Relaxed structures: Fm-3m AgBr(110) on P-1 Te3SeO8(001)

4 cells of AgBr(110) on 3 of Te3SeO8(001), with [1-12] along [1-10]; the film is strained by +2.9% and −2.5% in the plane and +0.2% along its normal. The learned potential PET-MAD placed the film on the substrate, for up to three pairs of terminations. DFT then relaxed up to 6 Å on each side of the interface, with the rest of the substrate held and the rest of the film rigid, and the same atoms of each slab alone.

The interface (44 Ag, 44 Br, 96 O, 12 Se and 36 Te atoms), relaxed in r2SCAN+rVV10:
232
Lattice="-2.4453 6.4616 0 -12.0144 -6.4616 0 0 0 57.6" pbc="T T F"
O -10.216 -5.478 7.046
O -7.841 0.984 7.046
O -3.021 0.984 7.046
Se -8.984 -4.33 7.317
Se -6.609 2.131 7.317
Se -1.789 2.131 7.317
O -9.867 -2.966 7.875
O -7.493 3.495 7.875
O -2.673 3.495 7.875
O -12.102 -1.418 8.447
O -7.282 -1.418 8.447
Te -13.696 -0.38 8.404
Te -8.876 -0.38 8.404
Te -4.056 -0.38 8.404
O -4.907 5.043 8.447
O -10.659 1.571 8.719
O -5.839 1.571 8.719
O -1.019 1.571 8.719
Te -11.114 -2.701 9.695
Te -6.294 -2.701 9.695
Te -3.919 3.761 9.695
O -10.731 -5.656 9.839
O -8.356 0.805 9.839
O -3.537 0.805 9.839
O -9.832 -1.298 9.955
O -5.012 -1.298 9.955
O -2.637 5.163 9.955
Te -11.636 1.003 11.049
Te -6.816 1.002 11.049
Te -1.996 1.003 11.049
O -9.677 -3.609 11.097
O -7.302 2.853 11.097
O -2.482 2.853 11.097
O -11.974 -1.753 11.266
O -7.154 -1.753 11.266
O -4.779 4.709 11.266
O -12.766 0.482 12.517
O -7.947 0.482 12.517
O -3.127 0.482 12.517
O -12.596 -4.151 12.64
O -7.776 -4.151 12.64
O -5.401 2.311 12.64
Te -13.102 -2.32 12.719
Te -8.282 -2.32 12.719
Te -5.907 4.142 12.719
O -10.102 0.017 13.805
O -5.282 0.017 13.805
O -0.463 0.017 13.805
O -11.564 -2.106 13.905
O -6.744 -2.106 13.905
O -4.37 4.356 13.905
Te -11.195 -5.07 14.074
Te -8.82 1.391 14.074
Te -4 1.391 14.074
O -9.254 -2.901 15.031
O -6.88 3.561 15.031
O -2.06 3.561 15.031
Te -11.047 -0.933 15.331
Te -6.227 -0.933 15.331
O -12.643 0.091 15.28
O -7.823 0.091 15.28
O -3.003 0.091 15.28
Te -3.852 5.529 15.331
O -12.44 -4.831 15.915
O -10.065 1.631 15.915
O -5.245 1.631 15.915
Se -8.517 -3.457 16.466
Se -6.142 3.005 16.466
Se -1.323 3.005 16.466
O -12.088 -2.301 16.71
O -7.268 -2.301 16.71
O -4.894 4.161 16.71
O -10.023 -0.713 18.219
O -5.203 -0.713 18.219
O -2.829 5.749 18.219
Se -13.594 0.443 18.463
Se -8.774 0.443 18.463
Se -3.954 0.443 18.463
O -12.046 -4.644 19.014
O -9.671 1.817 19.014
O -4.852 1.817 19.014
O -9.468 -3.105 19.648
Te -11.064 -2.081 19.598
Te -6.244 -2.081 19.598
O -7.094 3.357 19.648
O -2.274 3.357 19.648
Te -3.87 4.381 19.598
O -12.857 -0.113 19.898
O -8.037 -0.113 19.898
O -3.217 -0.113 19.898
Te -8.471 -4.405 20.854
Te -6.097 2.057 20.854
Te -1.277 2.057 20.854
O -10.547 -0.908 21.023
O -5.727 -0.908 21.023
O -3.352 5.554 21.023
O -12.009 -3.03 21.123
O -7.189 -3.03 21.123
O -4.814 3.431 21.123
Te -13.829 -0.694 22.209
Te -9.009 -0.694 22.209
Te -4.189 -0.694 22.209
O -11.89 -5.325 22.288
O -9.515 1.137 22.288
O -4.696 1.137 22.288
O -9.345 -3.495 22.411
O -6.97 2.966 22.411
O -2.15 2.966 22.411
O -2.941 5.213 23.648
O -10.125 -1.258 23.666
O -5.318 -1.246 23.666
O -12.4 0.587 23.801
O -7.6 0.584 23.839
O -2.801 0.613 23.802
Te -3.311 2.464 23.848
Te -10.456 -4.039 23.869
Te -8.077 2.43 23.878
O -5.064 4.762 24.934
O -7.456 -1.75 24.987
O -12.285 -1.717 24.965
O -8.933 -3.851 25.101
O -6.546 2.667 25.054
O -1.796 2.684 25.071
Te -10.996 -0.334 25.234
Te -1.379 -0.253 25.179
Te -6.174 -0.349 25.261
O -4.319 1.987 26.079
O -11.516 -4.645 26.2
O -8.996 1.93 26.337
O -10.029 -1.64 26.444
O -5.18 -1.649 26.45
Te -13.286 -2.599 26.501
Te -8.421 -2.634 26.504
Te -5.98 3.848 26.468
O -2.823 4.949 26.474
O -2.703 0.042 26.86
O -12.279 -0.097 27.007
O -7.482 -0.147 27.028
Se -3.609 1.356 27.505
Se -10.783 -5.255 27.589
Se -8.196 1.291 27.682
O -2.44 2.527 27.85
O -9.572 -4.058 27.887
O -6.783 2.274 27.851
Br -6.409 -2.684 29.788
Br -2.803 -0.679 29.981
Ag -9.632 -3.679 30.084
Br -12.491 -3.036 30.073
Ag -2.821 4.66 30.128
Br -10.592 0.213 30.162
Ag -8.391 -1.09 30.323
Ag -6.338 2.9 30.359
Ag -1.891 1.545 31.652
Br -6.713 0.436 31.931
Br -14 0.212 32.025
Ag -9.223 1.9 31.964
Br -4.165 2.994 32.022
Ag -4.423 -1.259 32.051
Ag -11.656 -1.384 32.21
Br -9.197 -2.991 32.504
Br -7.901 3.493 33.956
Ag -3.138 4.97 33.981
Br -12.804 -3.038 34.149
Ag -7.825 -1.278 34.142
Br -3.028 0.078 34.131
Ag -10.424 -4.783 34.162
Br -10.266 0.248 34.15
Ag -5.474 1.775 34.173
Br -9.092 -3.05 36.15
Ag -11.511 -1.435 36.15
Ag -4.281 -1.435 36.15
Br -13.93 0.18 36.15
Br -6.7 0.181 36.15
Ag -9.119 1.796 36.15
Ag -1.889 1.796 36.15
Br -4.308 3.411 36.15
Ag -10.288 -4.666 38.183
Br -12.707 -3.05 38.183
Ag -7.896 -1.435 38.183
Br -10.315 0.181 38.183
Br -3.085 0.18 38.183
Ag -5.504 1.796 38.183
Br -7.922 3.411 38.183
Ag -3.111 5.027 38.183
Br -9.092 -3.05 40.217
Ag -11.511 -1.435 40.217
Ag -4.281 -1.435 40.217
Br -13.93 0.18 40.217
Br -6.7 0.181 40.217
Ag -9.119 1.796 40.217
Ag -1.889 1.796 40.217
Br -4.308 3.411 40.217
Ag -10.288 -4.666 42.25
Br -12.707 -3.05 42.25
Ag -7.896 -1.435 42.25
Br -10.315 0.181 42.25
Br -3.085 0.18 42.25
Ag -5.504 1.796 42.25
Br -7.922 3.411 42.25
Ag -3.111 5.027 42.25
Br -9.092 -3.05 44.284
Ag -11.511 -1.435 44.284
Ag -4.281 -1.435 44.284
Br -13.93 0.18 44.284
Br -6.7 0.181 44.284
Ag -9.119 1.796 44.284
Ag -1.889 1.796 44.284
Br -4.308 3.411 44.284
Ag -10.291 -4.663 46.262
Ag -7.898 -1.432 46.262
Ag -5.506 1.799 46.262
Ag -3.114 5.029 46.262
Br -12.707 -3.051 46.354
Br -10.314 0.18 46.354
Br -3.084 0.18 46.354
Br -7.922 3.41 46.354
Br -9.087 -3.053 48.287
Br -13.925 0.177 48.287
Br -6.695 0.178 48.287
Br -4.302 3.408 48.287
Ag -11.501 -1.432 48.549
Ag -4.271 -1.432 48.549
Ag -9.108 1.799 48.549
Ag -1.878 1.799 48.549
Ag -10.264 -4.685 50.142
Ag -7.871 -1.454 50.142
Ag -5.479 1.777 50.142
Ag -3.087 5.007 50.142
Br -12.685 -3.054 50.505
Br -10.293 0.176 50.505
Br -3.063 0.176 50.505
Br -7.9 3.407 50.505

The strained slab of Fm-3m AgBr(110) alone (44 Ag and 44 Br atoms), relaxed in r2SCAN+rVV10:
88
Lattice="-2.4453 6.4616 0 -12.0144 -6.4616 0 0 0 34.56" pbc="T T F"
Br -12.459 -3.198 6.939
Br -6.163 -2.76 6.913
Br -2.357 -0.358 6.874
Br -10.512 0.171 7.132
Ag -10.236 -4.688 7.494
Ag -8.234 -1.21 7.492
Ag -2.626 4.682 7.542
Ag -4.104 -0.189 8.783
Ag -1.861 1.71 8.788
Ag -6.826 3.403 8.774
Ag -9.291 1.829 9.046
Ag -11.655 -1.5 9.15
Br -6.7 0.354 9.244
Br -4.213 3.17 9.313
Br -9.197 -3.006 9.436
Br -13.961 0.205 9.422
Br -12.78 -3.058 11.259
Ag -7.911 -1.344 11.301
Br -3.069 0.093 11.341
Br -10.317 0.2 11.259
Br -8.025 3.454 11.314
Ag -3.159 4.952 11.327
Ag -10.33 -4.67 11.422
Ag -5.537 1.779 11.419
Br -9.142 -3.058 13.357
Ag -11.561 -1.443 13.357
Ag -4.331 -1.443 13.357
Br -13.979 0.172 13.357
Br -6.75 0.172 13.357
Ag -9.168 1.788 13.357
Ag -1.939 1.788 13.357
Br -4.357 3.403 13.357
Ag -10.338 -4.674 15.39
Br -12.757 -3.058 15.39
Ag -7.946 -1.443 15.39
Br -10.365 0.172 15.39
Br -3.135 0.172 15.39
Ag -5.553 1.788 15.39
Br -7.972 3.403 15.39
Ag -3.161 5.018 15.39
Br -9.142 -3.058 17.423
Ag -11.561 -1.443 17.423
Ag -4.331 -1.443 17.423
Br -13.979 0.172 17.423
Br -6.75 0.172 17.423
Ag -9.168 1.788 17.423
Ag -1.939 1.788 17.423
Br -4.357 3.403 17.423
Ag -10.338 -4.674 19.457
Br -12.757 -3.058 19.457
Ag -7.946 -1.443 19.457
Br -10.365 0.172 19.457
Br -3.135 0.172 19.457
Ag -5.553 1.788 19.457
Br -7.972 3.403 19.457
Ag -3.161 5.018 19.457
Br -9.142 -3.058 21.49
Ag -11.561 -1.443 21.49
Ag -4.331 -1.443 21.49
Br -13.979 0.172 21.49
Br -6.75 0.172 21.49
Ag -9.168 1.788 21.49
Ag -1.939 1.788 21.49
Br -4.357 3.403 21.49
Ag -10.341 -4.671 23.469
Ag -7.948 -1.44 23.469
Ag -5.556 1.79 23.469
Ag -3.164 5.021 23.469
Br -12.756 -3.059 23.561
Br -10.364 0.172 23.561
Br -3.134 0.171 23.561
Br -7.972 3.402 23.561
Br -9.137 -3.062 25.494
Br -13.974 0.169 25.494
Br -6.745 0.169 25.494
Br -4.352 3.4 25.494
Ag -11.55 -1.44 25.755
Ag -4.321 -1.44 25.755
Ag -9.158 1.79 25.755
Ag -1.928 1.79 25.755
Ag -10.313 -4.693 27.349
Ag -7.921 -1.463 27.349
Ag -5.529 1.768 27.349
Ag -3.136 4.999 27.349
Br -12.735 -3.063 27.712
Br -10.342 0.168 27.712
Br -3.113 0.168 27.712
Br -7.95 3.399 27.712
